Relaxed point defects in AcHf2N3 (P-3m1)

Each is one defect in a periodic cell, named by the atoms that it adds and removes. Nearby atoms may have rearranged, and its site needn't be the most stable one. Unless it was free, the lattice is the bulk crystal's, which may come from another functional.

One N vacancy (Ac9Hf18N26), relaxed in r2SCAN:
53
Lattice="9.9692 0 0 -4.9846 8.6336 0 24.9231 -14.3894 8.7903" pbc="T T T"
Ac 9.969 0 0.018
Ac -1.66 2.878 0
Ac 1.66 2.878 0
Ac 4.985 2.878 0
Ac -3.323 5.757 0
Ac 3.323 5.757 0
Ac -1.662 8.633 0
Ac 1.662 8.633 0
N 4.985 -0.96 1.982
N 8.324 -0.95 2.008
N 11.615 -0.95 2.008
N 3.326 1.92 1.972
N 6.644 1.92 1.972
N 9.969 1.9 2.008
N 1.661 4.797 1.982
N 4.985 4.794 1.972
N 8.309 4.797 1.982
Hf 14.954 -4.803 3.031
Hf 9.969 -1.988 3.025
Hf 13.287 -1.915 3.031
Hf 16.621 -1.915 3.031
Hf 8.248 0.994 3.025
Hf 11.691 0.994 3.025
Hf 11.646 -4.788 3.068
Hf 18.262 -4.788 3.068
Hf 14.954 0.942 3.068
N 19.938 -5.756 4.403
N 13.288 -5.749 4.395
N 16.62 -5.749 4.395
N 11.635 -2.885 4.395
N 14.954 -2.878 4.388
N 18.273 -2.885 4.395
N 13.301 0 4.395
N 16.607 0 4.395
Hf 13.277 -3.846 5.722
Hf 16.63 -3.846 5.722
Hf 14.954 -0.942 5.722
Hf 18.272 -6.718 5.759
Hf 21.605 -6.718 5.759
Hf 14.954 -6.646 5.765
Hf 19.938 -3.831 5.759
Hf 11.691 -0.994 5.765
Hf 18.217 -0.994 5.765
N 21.598 -10.554 6.819
N 28.249 -10.554 6.819
N 24.923 -10.534 6.782
N 19.938 -7.673 6.808
N 23.278 -7.684 6.782
N 26.569 -7.684 6.782
N 18.278 -4.797 6.808
N 21.599 -4.797 6.808
N 24.923 -4.794 6.819
Ac 24.923 -8.634 8.772
